Relaxed structures from a DFT study of a vacancy of Zn in ZnO (P63mc)

They can include metastable forms and reference structures, such as a clean host or a free molecule. Learned potentials proposed many of the starting structures, and made any amorphous part.

A periodic cell (O150Zn149, net moment 2 μB), relaxed in HSE06:
299
Lattice="16.2469 0 0 -8.1234 14.0702 0 0 0 15.663" pbc="T T T"
Zn -0.002 1.888 0.004
Zn 6.499 1.876 0.033
Zn 9.748 1.878 0.003
Zn 8.135 4.699 0.019
Zn 11.376 4.692 -0.001
Zn 3.238 7.5 0.004
Zn 6.506 7.508 0.013
Zn 9.753 7.506 0.001
Zn -4.873 10.313 0.001
Zn -1.624 10.314 -0.001
Zn 8.124 10.318 0.001
Zn -6.499 13.124 0.013
Zn -3.252 13.118 0.019
Zn -0.002 13.131 0.003
Zn 3.249 13.132 -0.001
O 3.251 1.845 2.009
O -0.003 1.869 1.987
O 6.503 1.873 2.007
O 9.748 1.876 1.987
O 12.995 1.874 1.982
O -1.632 4.69 1.975
O 1.612 4.697 1.976
O 4.902 4.704 2.009
O 8.133 4.692 1.998
O 11.372 4.691 1.984
O -3.252 7.505 1.979
O -0.004 7.51 1.975
O 3.254 7.51 1.987
O 6.506 7.511 1.992
O 9.749 7.505 1.986
O -4.874 10.316 1.986
O -1.626 10.319 1.984
O 1.625 10.321 1.982
O 4.876 10.32 1.983
O 8.124 10.318 1.985
O -6.501 13.122 1.992
O -3.247 13.123 1.998
O 0 13.132 1.987
O 3.248 13.133 1.984
O 6.497 13.129 1.983
Zn 3.248 3.752 2.543
Zn 1.622 0.934 2.611
Zn 4.873 0.932 2.622
Zn 8.13 0.934 2.619
Zn 11.374 0.937 2.61
Zn 14.619 0.937 2.606
Zn 0.003 3.758 2.585
Zn 6.503 3.756 2.622
Zn 9.755 3.75 2.616
Zn 12.999 3.752 2.602
Zn -1.623 6.565 2.595
Zn 1.621 6.56 2.585
Zn 4.876 6.57 2.611
Zn 8.127 6.569 2.616
Zn 11.376 6.566 2.608
Zn -3.248 9.377 2.608
Zn 0.001 9.378 2.602
Zn 3.249 9.383 2.606
Zn 6.498 9.385 2.613
Zn 9.748 9.38 2.611
Zn -4.875 12.19 2.616
Zn -1.62 12.189 2.616
Zn 1.626 12.193 2.61
Zn 4.873 12.195 2.608
Zn 8.118 12.192 2.613
O 1.619 0.931 4.601
O 4.879 0.931 4.611
O 8.129 0.935 4.603
O 11.372 0.937 4.596
O 14.616 0.934 4.591
O -0.008 3.75 4.578
O 3.252 3.75 4.566
O 6.507 3.751 4.611
O 9.751 3.751 4.601
O 12.995 3.751 4.589
O -1.627 6.567 4.582
O 1.623 6.574 4.578
O 4.877 6.574 4.601
O 8.127 6.568 4.602
O 11.373 6.566 4.594
O -3.25 9.379 4.594
O 0 9.383 4.589
O 3.249 9.387 4.591
O 6.499 9.384 4.598
O 9.748 9.38 4.598
O -4.875 12.19 4.602
O -1.623 12.192 4.601
O 1.625 12.195 4.596
O 4.873 12.195 4.595
O 8.12 12.192 4.598
Zn -0.006 1.879 5.203
Zn 3.246 1.882 5.195
Zn 6.503 1.873 5.218
Zn 9.752 1.876 5.223
Zn 12.997 1.878 5.216
Zn -1.625 4.692 5.204
Zn 1.624 4.69 5.173
Zn 4.868 4.69 5.195
Zn 8.13 4.693 5.222
Zn 11.377 4.691 5.219
Zn -3.246 7.502 5.216
Zn -0.002 7.503 5.204
Zn 3.244 7.508 5.203
Zn 6.501 7.508 5.218
Zn 9.753 7.505 5.222
Zn -4.873 10.314 5.222
Zn -1.624 10.313 5.219
Zn 1.623 10.318 5.216
Zn 4.872 10.32 5.219
Zn 8.124 10.318 5.222
Zn -6.501 13.128 5.218
Zn -3.249 13.125 5.222
Zn 0.002 13.129 5.223
Zn 3.249 13.132 5.219
Zn 6.496 13.133 5.219
O -0.007 1.874 7.19
O 3.246 1.873 7.196
O 6.503 1.874 7.208
O 9.749 1.877 7.21
O 12.995 1.878 7.203
O -1.629 4.694 7.189
O 1.617 4.694 7.164
O 4.875 4.694 7.196
O 8.129 4.693 7.211
O 11.374 4.691 7.206
O -3.248 7.503 7.202
O -0.006 7.506 7.189
O 3.247 7.511 7.19
O 6.504 7.509 7.207
O 9.751 7.505 7.209
O -4.873 10.316 7.209
O -1.625 10.316 7.206
O 1.622 10.319 7.203
O 4.873 10.32 7.206
O 8.124 10.318 7.209
O -6.501 13.125 7.206
O -3.25 13.126 7.211
O -0.001 13.131 7.21
O 3.248 13.133 7.206
O 6.496 13.132 7.206
Zn 1.611 0.936 7.801
Zn 4.875 0.934 7.805
Zn 8.128 0.935 7.829
Zn 11.375 0.938 7.829
Zn 14.619 0.94 7.825
Zn -0.002 3.757 7.805
Zn 3.232 3.762 7.771
Zn 6.502 3.753 7.805
Zn 9.754 3.753 7.829
Zn 13.003 3.755 7.826
Zn -1.621 6.564 7.826
Zn 1.62 6.565 7.805
Zn 4.869 6.579 7.801
Zn 8.126 6.57 7.829
Zn 11.377 6.566 7.829
Zn -3.247 9.376 7.829
Zn 0 9.374 7.827
Zn 3.246 9.381 7.825
Zn 6.497 9.384 7.829
Zn 9.749 9.38 7.83
Zn -4.876 12.19 7.829
Zn -1.623 12.188 7.829
Zn 1.626 12.192 7.829
Zn 4.872 12.195 7.83
Zn 8.118 12.194 7.829
O 1.616 0.938 9.798
O 4.872 0.941 9.805
O 8.122 0.939 9.819
O 11.371 0.938 9.815
O 14.618 0.936 9.811
O -0.003 3.744 9.778
O 3.243 3.755 9.772
O 6.495 3.752 9.805
O 9.747 3.754 9.818
O 13 3.753 9.811
O -1.619 6.563 9.81
O 1.63 6.573 9.778
O 4.87 6.573 9.798
O 8.12 6.567 9.819
O 11.374 6.567 9.815
O -3.25 9.378 9.815
O 0 9.377 9.811
O 3.248 9.384 9.811
O 6.496 9.382 9.817
O 9.748 9.38 9.818
O -4.877 12.196 9.819
O -1.627 12.194 9.818
O 1.623 12.196 9.815
O 4.872 12.195 9.817
O 8.12 12.195 9.817
Zn 3.237 1.898 10.324
Zn 4.849 4.689 10.324
Zn -0.01 1.889 10.43
Zn 6.5 1.875 10.425
Zn 9.751 1.877 10.438
Zn 12.997 1.881 10.436
Zn -1.609 4.685 10.444
Zn 8.125 4.691 10.43
Zn 11.381 4.691 10.437
Zn -3.24 7.499 10.439
Zn 0.012 7.493 10.444
Zn 3.233 7.506 10.43
Zn 6.495 7.508 10.432
Zn 9.752 7.504 10.439
Zn -4.872 10.315 10.439
Zn -1.622 10.311 10.437
Zn 1.62 10.316 10.436
Zn 4.869 10.32 10.44
Zn 8.123 10.318 10.436
Zn -6.504 13.134 10.432
Zn -3.25 13.13 10.43
Zn 0 13.129 10.438
Zn 3.248 13.133 10.439
Zn 6.495 13.136 10.44
Zn 1.613 4.697 10.467
O 3.252 1.605 12.324
O 5.11 4.823 12.324
O -0.018 1.872 12.416
O 6.504 1.873 12.422
O 9.744 1.881 12.426
O 12.985 1.876 12.422
O -1.642 4.682 12.422
O 1.529 4.745 12.362
O 8.123 4.692 12.423
O 11.368 4.693 12.423
O -3.247 7.503 12.423
O -0.002 7.523 12.422
O 3.244 7.521 12.416
O 6.499 7.507 12.424
O 9.747 7.503 12.426
O -4.874 10.319 12.426
O -1.629 10.321 12.423
O 1.618 10.328 12.422
O 4.872 10.319 12.427
O 8.126 10.317 12.424
O -6.501 13.131 12.424
O -3.252 13.131 12.423
O -0.006 13.133 12.426
O 3.245 13.134 12.426
O 6.496 13.133 12.427
Zn 0.045 3.773 13.043
Zn 1.629 6.517 13.043
Zn -1.608 6.556 13.037
Zn 11.38 6.567 13.049
Zn -3.247 9.373 13.049
Zn 1.525 0.909 13.096
Zn 4.96 0.894 13.11
Zn 8.143 0.927 13.058
Zn 11.371 0.938 13.052
Zn 14.605 0.945 13.051
Zn 6.579 3.7 13.11
Zn 9.762 3.754 13.055
Zn 13 3.754 13.05
Zn 8.128 6.573 13.056
Zn 4.849 6.666 13.096
Zn -0.001 9.377 13.05
Zn 3.235 9.392 13.051
Zn 6.499 9.392 13.052
Zn 9.751 9.378 13.051
Zn -4.878 12.187 13.056
Zn -1.62 12.181 13.055
Zn 1.623 12.196 13.052
Zn 4.87 12.196 13.051
Zn 8.113 12.188 13.052
O 1.621 0.925 15.045
O 8.119 0.941 15.039
O 11.369 0.938 15.037
O 14.621 0.936 15.036
O -0.008 3.747 15.034
O 9.747 3.753 15.037
O 12.992 3.75 15.036
O -1.627 6.567 15.027
O 1.625 6.575 15.034
O 4.883 6.576 15.045
O 8.126 6.568 15.038
O 11.371 6.567 15.034
O -3.251 9.381 15.034
O -0.001 9.386 15.036
O 3.25 9.381 15.035
O 6.5 9.381 15.035
O 9.747 9.38 15.036
O -4.874 12.191 15.038
O -1.626 12.194 15.037
O 1.622 12.197 15.037
O 4.873 12.195 15.036
O 8.124 12.192 15.035
O 4.886 0.923 15.054
O 6.518 3.749 15.054
O 3.278 3.735 15.198
Zn -1.618 4.69 15.648
Zn 1.666 4.666 15.596
Zn 0.004 7.498 15.648
Zn 3.249 1.899 15.659
Zn 12.998 1.877 15.66
Zn 4.854 4.678 15.659
Zn -3.245 7.501 15.655
Zn 1.623 10.317 15.66
Zn 4.873 10.318 15.661
Zn 6.498 13.133 15.661

A periodic cell (O150Zn149, charge -1, net moment 1 μB), relaxed in HSE06:
299
Lattice="16.2469 0 0 -8.1234 14.0702 0 0 0 15.663" pbc="T T T"
Zn 3.238 1.871 0.009
Zn 6.507 1.881 0.016
Zn 9.751 1.878 0.002
Zn -1.628 4.689 0.001
Zn 1.624 4.69 0.002
Zn 4.874 4.69 0.002
Zn 8.125 4.691 0.001
Zn -0.001 7.504 0.002
Zn 3.251 7.505 0.003
Zn -1.635 10.311 0.009
Zn 1.624 10.319 0.002
Zn -3.253 13.13 0.002
Zn 0.009 13.137 0.016
Zn 3.25 13.133 0.001
O -0.009 1.888 1.982
O 3.254 1.886 1.994
O 6.508 1.886 1.997
O 9.749 1.877 1.989
O 12.993 1.878 1.982
O -1.627 4.689 1.988
O 1.625 4.694 1.989
O 4.876 4.693 1.989
O 8.124 4.687 1.988
O 11.371 4.686 1.982
O -3.244 7.491 1.982
O 0.004 7.503 1.989
O 3.249 7.504 1.99
O 6.495 7.501 1.984
O 9.743 7.49 1.976
O -4.872 10.28 1.99
O -1.615 10.318 1.994
O 1.628 10.319 1.989
O 4.869 10.317 1.984
O 8.115 10.313 1.975
O 0.013 13.136 1.997
O 3.247 13.134 1.988
O 6.484 13.135 1.976
O -6.531 13.154 1.99
O -3.206 13.158 2.02
Zn -4.877 12.193 2.485
Zn 1.618 0.939 2.594
Zn 4.877 0.946 2.62
Zn 8.126 0.94 2.619
Zn 11.374 0.939 2.611
Zn 14.622 0.937 2.598
Zn -0.001 3.754 2.608
Zn 3.249 3.756 2.612
Zn 6.5 3.759 2.618
Zn 9.749 3.754 2.611
Zn 12.996 3.751 2.608
Zn -1.624 6.564 2.608
Zn 1.626 6.567 2.614
Zn 4.875 6.568 2.613
Zn 8.123 6.567 2.605
Zn 11.371 6.567 2.598
Zn -3.252 9.375 2.594
Zn 0.003 9.378 2.612
Zn 3.251 9.38 2.613
Zn 6.499 9.381 2.6
Zn 9.748 9.377 2.583
Zn -1.617 12.193 2.62
Zn 1.631 12.192 2.618
Zn 4.874 12.194 2.605
Zn 8.12 12.196 2.583
O -4.872 12.196 4.531
O 4.878 0.949 4.608
O 8.127 0.94 4.605
O 11.373 0.939 4.599
O 14.618 0.94 4.586
O 1.622 0.95 4.586
O -0.001 3.756 4.595
O 3.25 3.761 4.598
O 6.5 3.756 4.604
O 9.748 3.752 4.599
O 12.996 3.752 4.596
O -1.622 6.563 4.595
O 1.626 6.567 4.6
O 4.873 6.567 4.599
O 8.12 6.563 4.592
O 11.372 6.562 4.586
O -3.24 9.372 4.586
O 0.007 9.377 4.598
O 3.249 9.38 4.599
O 6.491 9.376 4.587
O 9.74 9.372 4.577
O -1.614 12.192 4.608
O 1.628 12.194 4.604
O 4.87 12.193 4.592
O 8.112 12.191 4.577
Zn -0.003 1.875 5.211
Zn 3.244 1.879 5.211
Zn 6.501 1.879 5.226
Zn 9.752 1.878 5.226
Zn 13 1.876 5.221
Zn -1.626 4.69 5.221
Zn 1.622 4.69 5.222
Zn 4.874 4.692 5.226
Zn 8.126 4.694 5.225
Zn 11.374 4.693 5.221
Zn -3.252 7.502 5.211
Zn -0.002 7.502 5.222
Zn 3.25 7.505 5.224
Zn 6.501 7.506 5.219
Zn 9.749 7.506 5.208
Zn -4.877 10.328 5.161
Zn -1.625 10.312 5.211
Zn 1.626 10.317 5.226
Zn 4.876 10.319 5.219
Zn 8.123 10.318 5.197
Zn -6.492 13.126 5.161
Zn -3.264 13.124 5.184
Zn 0.003 13.133 5.226
Zn 3.253 13.133 5.225
Zn 6.5 13.133 5.208
O -0.006 1.878 7.193
O 3.248 1.882 7.196
O 6.503 1.88 7.213
O 9.75 1.878 7.213
O 12.998 1.877 7.207
O -1.626 4.69 7.206
O 1.623 4.691 7.208
O 4.874 4.692 7.212
O 8.124 4.691 7.211
O 11.373 4.691 7.207
O -3.251 7.498 7.193
O -0.001 7.503 7.208
O 3.249 7.504 7.21
O 6.499 7.504 7.205
O 9.749 7.499 7.191
O -4.876 10.314 7.153
O -1.62 10.315 7.196
O 1.626 10.318 7.212
O 4.874 10.319 7.205
O 8.119 10.316 7.178
O -6.504 13.133 7.153
O -3.251 13.132 7.184
O 0.005 13.135 7.213
O 3.251 13.133 7.211
O 6.494 13.136 7.191
Zn 1.621 0.927 7.807
Zn 4.868 0.938 7.805
Zn 8.126 0.94 7.836
Zn 11.377 0.939 7.835
Zn 14.626 0.934 7.833
Zn -0.002 3.746 7.832
Zn 3.246 3.751 7.832
Zn 6.499 3.757 7.835
Zn 9.751 3.756 7.835
Zn 12.998 3.753 7.834
Zn -1.631 6.568 7.832
Zn 1.623 6.566 7.833
Zn 4.877 6.569 7.835
Zn 8.129 6.573 7.833
Zn 11.371 6.572 7.833
Zn -3.261 9.383 7.807
Zn -0.003 9.379 7.832
Zn 3.253 9.382 7.835
Zn 6.506 9.385 7.829
Zn 9.75 9.385 7.805
Zn -4.892 12.184 7.78
Zn -1.628 12.189 7.805
Zn 1.629 12.193 7.835
Zn 4.883 12.196 7.833
Zn 8.128 12.194 7.805
O 1.629 0.944 9.776
O 4.87 0.937 9.801
O 8.122 0.937 9.824
O 11.373 0.939 9.82
O 14.625 0.934 9.815
O -0.001 3.75 9.814
O 3.25 3.755 9.817
O 6.499 3.752 9.822
O 9.749 3.752 9.82
O 12.995 3.751 9.818
O -1.628 6.567 9.814
O 1.625 6.567 9.818
O 4.875 6.566 9.82
O 8.125 6.568 9.815
O 11.371 6.571 9.815
O -3.242 9.381 9.776
O 0.002 9.38 9.817
O 3.25 9.381 9.82
O 6.496 9.379 9.811
O 9.737 9.381 9.774
O -4.883 12.189 9.758
O -1.628 12.192 9.801
O 1.624 12.195 9.822
O 4.876 12.195 9.815
O 8.118 12.184 9.774
Zn -3.289 13.11 10.329
Zn 0.015 1.861 10.448
Zn 3.232 1.869 10.43
Zn 6.491 1.874 10.434
Zn 9.751 1.878 10.445
Zn 13.007 1.873 10.445
Zn -1.624 4.691 10.442
Zn 1.619 4.687 10.44
Zn 4.871 4.691 10.444
Zn 8.126 4.698 10.442
Zn 11.375 4.701 10.445
Zn -3.255 7.525 10.448
Zn -0.006 7.501 10.44
Zn 3.25 7.505 10.443
Zn 6.504 7.509 10.443
Zn -1.639 10.307 10.43
Zn 1.624 10.316 10.444
Zn 4.881 10.321 10.443
Zn 8.134 10.325 10.436
Zn -0.005 13.127 10.434
Zn 3.257 13.131 10.442
Zn 9.752 7.531 10.451
Zn -4.883 10.329 10.471
Zn -6.494 13.12 10.471
Zn 6.523 13.122 10.451
O -3.008 13.272 12.32
O -0.015 1.911 12.424
O 3.243 1.898 12.418
O 6.495 1.874 12.427
O 9.744 1.874 12.431
O 12.996 1.875 12.429
O -1.626 4.689 12.425
O 1.622 4.7 12.426
O 4.872 4.69 12.431
O 8.119 4.682 12.428
O 11.371 4.69 12.429
O -3.227 7.474 12.424
O 0.007 7.497 12.426
O 3.249 7.504 12.429
O 6.49 7.5 12.428
O 9.728 7.484 12.427
O -4.858 10.144 12.353
O -1.609 10.302 12.418
O 1.623 10.317 12.431
O 4.866 10.313 12.428
O 8.109 10.31 12.416
O -0.003 13.131 12.427
O 3.24 13.133 12.428
O 6.471 13.125 12.427
O -6.642 13.234 12.353
Zn 1.617 0.911 13.048
Zn 14.639 0.926 13.036
Zn 12.998 3.753 13.048
Zn 11.37 6.588 13.036
Zn -3.277 9.387 13.048
Zn 6.506 9.384 13.049
Zn 9.779 9.423 13.035
Zn 8.175 12.2 13.035
Zn 8.124 0.939 13.057
Zn 11.378 0.939 13.051
Zn 4.843 1.034 13.097
Zn -0.004 3.759 13.056
Zn 3.236 3.765 13.056
Zn 6.499 3.761 13.054
Zn 9.751 3.757 13.051
Zn -1.621 6.56 13.056
Zn 1.627 6.568 13.056
Zn 4.873 6.568 13.054
Zn 8.121 6.569 13.051
Zn 0.004 9.363 13.056
Zn 3.25 9.379 13.054
Zn -1.557 12.12 13.097
Zn 1.632 12.191 13.054
Zn 4.875 12.191 13.051
O 8.125 0.939 15.041
O 11.369 0.938 15.038
O 14.617 0.941 15.031
O 1.619 0.963 15.041
O 4.884 0.956 15.047
O 9.746 3.75 15.038
O -0.001 3.762 15.044
O 3.251 3.755 15.042
O 6.499 3.752 15.039
O 12.996 3.751 15.037
O -1.617 6.561 15.044
O 1.627 6.568 15.043
O 4.872 6.565 15.041
O 8.116 6.558 15.04
O 11.373 6.56 15.031
O -3.231 9.364 15.041
O 0.003 9.381 15.042
O 3.247 9.379 15.041
O 6.493 9.377 15.038
O 9.739 9.368 15.033
O -1.604 12.194 15.047
O 1.624 12.195 15.039
O 4.863 12.192 15.04
O 8.108 12.193 15.033
O -4.854 12.206 15.314
Zn 9.748 7.508 15.646
Zn -4.873 10.339 15.604
Zn 8.133 10.324 15.644
Zn -6.481 13.124 15.604
Zn 6.502 13.131 15.646
Zn -0.004 1.877 15.654
Zn 12.999 1.875 15.656
Zn 11.373 4.693 15.656
Zn -3.251 7.501 15.654
Zn 6.5 7.507 15.659
Zn 4.877 10.319 15.659

A periodic cell (O150Zn149, charge -2), relaxed in HSE06:
299
Lattice="16.2469 0 0 -8.1234 14.0702 0 0 0 15.663" pbc="T T T"
Zn -1.627 4.689 0.003
Zn 1.625 4.689 0.002
Zn 4.872 4.689 0.002
Zn 8.125 4.689 0.003
Zn -0.001 7.505 0.002
Zn 3.249 7.504 0.007
Zn 6.499 7.505 0.002
Zn 1.622 10.318 0.002
Zn 4.875 10.318 0.002
Zn 3.249 13.134 0.003
O -0.014 1.892 1.981
O 3.249 1.889 1.982
O 6.511 1.892 1.981
O 9.751 1.878 1.985
O 12.993 1.878 1.985
O -1.628 4.688 1.992
O 1.623 4.695 1.991
O 4.874 4.695 1.991
O 8.125 4.688 1.992
O 11.372 4.685 1.985
O -3.243 7.485 1.981
O 0.003 7.5 1.991
O 3.249 7.504 1.996
O 6.494 7.5 1.991
O 9.74 7.485 1.981
O -4.875 10.254 1.998
O -1.614 10.311 1.982
O 1.629 10.316 1.991
O 4.868 10.316 1.991
O 8.111 10.311 1.982
O 0.019 13.135 1.981
O 3.249 13.135 1.992
O 6.478 13.135 1.981
O -6.555 13.164 1.998
O -3.195 13.164 1.998
Zn -4.875 12.194 2.402
Zn 1.619 0.945 2.592
Zn 4.878 0.945 2.592
Zn 8.122 0.937 2.6
Zn 11.372 0.94 2.611
Zn 14.622 0.937 2.6
Zn -0.002 3.754 2.611
Zn 3.249 3.753 2.607
Zn 6.499 3.754 2.611
Zn 9.749 3.751 2.611
Zn 12.995 3.751 2.611
Zn -1.624 6.564 2.611
Zn 1.624 6.566 2.618
Zn 4.873 6.566 2.618
Zn 8.121 6.564 2.611
Zn 11.372 6.567 2.6
Zn -3.247 9.372 2.592
Zn 0 9.379 2.607
Zn 3.249 9.38 2.618
Zn 6.497 9.379 2.607
Zn 9.744 9.372 2.592
Zn -1.617 12.195 2.592
Zn 1.627 12.194 2.611
Zn 4.87 12.194 2.611
Zn 8.114 12.195 2.592
O -4.875 12.194 4.487
O 8.127 0.941 4.589
O 11.372 0.939 4.6
O 14.617 0.941 4.589
O 1.62 0.953 4.584
O 4.877 0.953 4.584
O -0.002 3.756 4.598
O 3.249 3.762 4.594
O 6.499 3.756 4.598
O 9.748 3.751 4.6
O 12.996 3.751 4.6
O -1.623 6.562 4.598
O 1.625 6.567 4.604
O 4.872 6.567 4.604
O 8.12 6.562 4.598
O 11.372 6.56 4.589
O -3.239 9.37 4.584
O 0.008 9.375 4.594
O 3.249 9.379 4.604
O 6.489 9.375 4.594
O 9.736 9.37 4.584
O -1.611 12.19 4.584
O 1.628 12.193 4.598
O 4.869 12.193 4.598
O 8.108 12.19 4.584
Zn -4.875 10.34 5.147
Zn -6.48 13.121 5.147
Zn -3.27 13.121 5.147
Zn -0.001 1.873 5.215
Zn 3.249 1.876 5.204
Zn 6.498 1.873 5.215
Zn 9.746 1.875 5.226
Zn 12.998 1.875 5.226
Zn -1.626 4.69 5.227
Zn 1.623 4.688 5.226
Zn 4.874 4.688 5.226
Zn 8.123 4.69 5.227
Zn 11.372 4.692 5.226
Zn -3.253 7.505 5.215
Zn -0.003 7.505 5.226
Zn 3.249 7.504 5.23
Zn 6.5 7.505 5.226
Zn 9.75 7.505 5.215
Zn -1.626 10.318 5.204
Zn 1.622 10.319 5.226
Zn 4.875 10.319 5.226
Zn 8.123 10.318 5.204
Zn -0.003 13.133 5.215
Zn 3.249 13.133 5.227
Zn 6.5 13.133 5.215
O -4.875 10.319 7.141
O -6.498 13.131 7.141
O -3.251 13.131 7.141
O -0.006 1.877 7.196
O 3.249 1.881 7.183
O 6.503 1.877 7.196
O 9.747 1.876 7.211
O 12.997 1.876 7.211
O -1.626 4.69 7.212
O 1.623 4.69 7.21
O 4.874 4.69 7.21
O 8.123 4.69 7.212
O 11.372 4.69 7.211
O -3.252 7.499 7.196
O -0.001 7.503 7.21
O 3.249 7.504 7.215
O 6.498 7.503 7.21
O 9.749 7.499 7.196
O -1.621 10.315 7.183
O 1.624 10.318 7.21
O 4.873 10.318 7.21
O 8.118 10.315 7.183
O 0.003 13.136 7.196
O 3.249 13.132 7.212
O 6.494 13.136 7.196
Zn 1.628 0.922 7.807
Zn 4.869 0.922 7.807
Zn 8.117 0.934 7.84
Zn 11.372 0.938 7.841
Zn 14.627 0.934 7.84
Zn 0 3.744 7.839
Zn 3.249 3.741 7.836
Zn 6.497 3.744 7.839
Zn 9.747 3.752 7.841
Zn 12.997 3.752 7.841
Zn -1.632 6.57 7.839
Zn 1.621 6.564 7.84
Zn 4.876 6.564 7.84
Zn 8.129 6.57 7.839
Zn 11.372 6.573 7.84
Zn -3.262 9.392 7.807
Zn -0.01 9.385 7.836
Zn 3.249 9.383 7.84
Zn 6.507 9.385 7.836
Zn 9.759 9.392 7.807
Zn -4.875 12.194 7.789
Zn -1.642 12.198 7.807
Zn 1.617 12.197 7.839
Zn 4.88 12.197 7.839
Zn 8.139 12.198 7.807
O -4.875 12.194 9.749
O 1.631 0.945 9.773
O 4.866 0.945 9.773
O 8.118 0.935 9.82
O 11.372 0.94 9.823
O 14.625 0.935 9.82
O -0.002 3.749 9.819
O 6.499 3.749 9.819
O 3.249 3.756 9.816
O 9.749 3.751 9.823
O 12.995 3.751 9.823
O -1.628 6.567 9.819
O 1.623 6.565 9.822
O 4.874 6.565 9.822
O 8.125 6.567 9.819
O 11.372 6.571 9.82
O -3.241 9.382 9.773
O 0.003 9.378 9.816
O 3.249 9.381 9.822
O 6.494 9.378 9.816
O 9.738 9.382 9.773
O -1.623 12.185 9.773
O 1.622 12.196 9.819
O 4.875 12.196 9.819
O 8.12 12.185 9.773
Zn 3.249 1.857 10.436
Zn -1.623 4.691 10.448
Zn 1.623 4.683 10.447
Zn 4.874 4.683 10.447
Zn 8.12 4.691 10.448
Zn -0.007 7.507 10.447
Zn 3.249 7.504 10.446
Zn 6.504 7.507 10.447
Zn -1.642 10.327 10.436
Zn 1.618 10.322 10.447
Zn 4.879 10.322 10.447
Zn 8.139 10.327 10.436
Zn 3.249 13.129 10.448
Zn 0.024 1.855 10.455
Zn 6.473 1.855 10.455
Zn 9.739 1.871 10.451
Zn 13.005 1.871 10.451
Zn 11.372 4.7 10.451
Zn -3.256 7.536 10.455
Zn 9.753 7.536 10.455
Zn -4.875 10.354 10.476
Zn -6.468 13.114 10.476
Zn -3.282 13.114 10.476
Zn -0.031 13.121 10.455
Zn 6.528 13.121 10.455
O -4.875 10.093 12.345
O -6.695 13.245 12.345
O -3.055 13.245 12.345
O -0.015 1.915 12.429
O 3.249 1.902 12.418
O 6.512 1.915 12.429
O 9.747 1.876 12.434
O 12.997 1.876 12.434
O -1.625 4.69 12.431
O 1.627 4.701 12.432
O 4.871 4.701 12.432
O 8.122 4.69 12.431
O 11.372 4.69 12.434
O -3.224 7.472 12.429
O 0.01 7.501 12.432
O 3.249 7.504 12.432
O 6.487 7.501 12.432
O 9.721 7.472 12.429
O -1.603 10.305 12.418
O 1.632 10.31 12.432
O 4.865 10.31 12.432
O 8.1 10.305 12.418
O 0.04 13.125 12.429
O 3.249 13.131 12.431
O 6.457 13.125 12.429
Zn 1.64 0.91 13.037
Zn 4.857 0.91 13.037
Zn 8.099 0.924 13.036
Zn 11.372 0.936 13.049
Zn 14.645 0.924 13.036
Zn 9.746 3.753 13.049
Zn 12.998 3.753 13.049
Zn 11.372 6.593 13.036
Zn -3.266 9.408 13.037
Zn 9.763 9.408 13.037
Zn -1.658 12.194 13.037
Zn 8.155 12.194 13.037
Zn 3.249 3.749 13.054
Zn 0.001 3.759 13.056
Zn 6.496 3.759 13.056
Zn -1.618 6.564 13.056
Zn 1.627 6.568 13.059
Zn 4.87 6.568 13.059
Zn 8.115 6.564 13.056
Zn -0.003 9.381 13.054
Zn 3.249 9.377 13.059
Zn 6.5 9.381 13.054
Zn 1.629 12.189 13.056
Zn 4.868 12.189 13.056
O 8.127 0.941 15.035
O 11.372 0.938 15.041
O 14.617 0.941 15.035
O 1.616 0.963 15.037
O 4.881 0.963 15.037
O -0.002 3.763 15.046
O 3.249 3.761 15.044
O 6.499 3.763 15.046
O 9.747 3.752 15.041
O 12.997 3.752 15.041
O -1.616 6.559 15.046
O 1.627 6.568 15.047
O 4.87 6.568 15.047
O 8.113 6.559 15.046
O 11.372 6.56 15.035
O -3.233 9.361 15.037
O 0.007 9.376 15.044
O 3.249 9.376 15.047
O 6.49 9.376 15.044
O 9.73 9.361 15.037
O -1.6 12.188 15.037
O 1.634 12.189 15.046
O 4.863 12.189 15.046
O 8.097 12.188 15.037
O -4.875 12.194 15.455
Zn -4.875 10.314 15.607
Zn -6.503 13.134 15.607
Zn -3.247 13.134 15.607
Zn -0.002 1.877 15.651
Zn 3.249 1.866 15.65
Zn 6.499 1.877 15.651
Zn 9.745 1.875 15.656
Zn 12.999 1.875 15.656
Zn 11.372 4.692 15.656
Zn -3.25 7.502 15.651
Zn 9.747 7.502 15.651
Zn -1.634 10.323 15.65
Zn 8.131 10.323 15.65
Zn 0.001 13.132 15.651
Zn 6.496 13.132 15.651
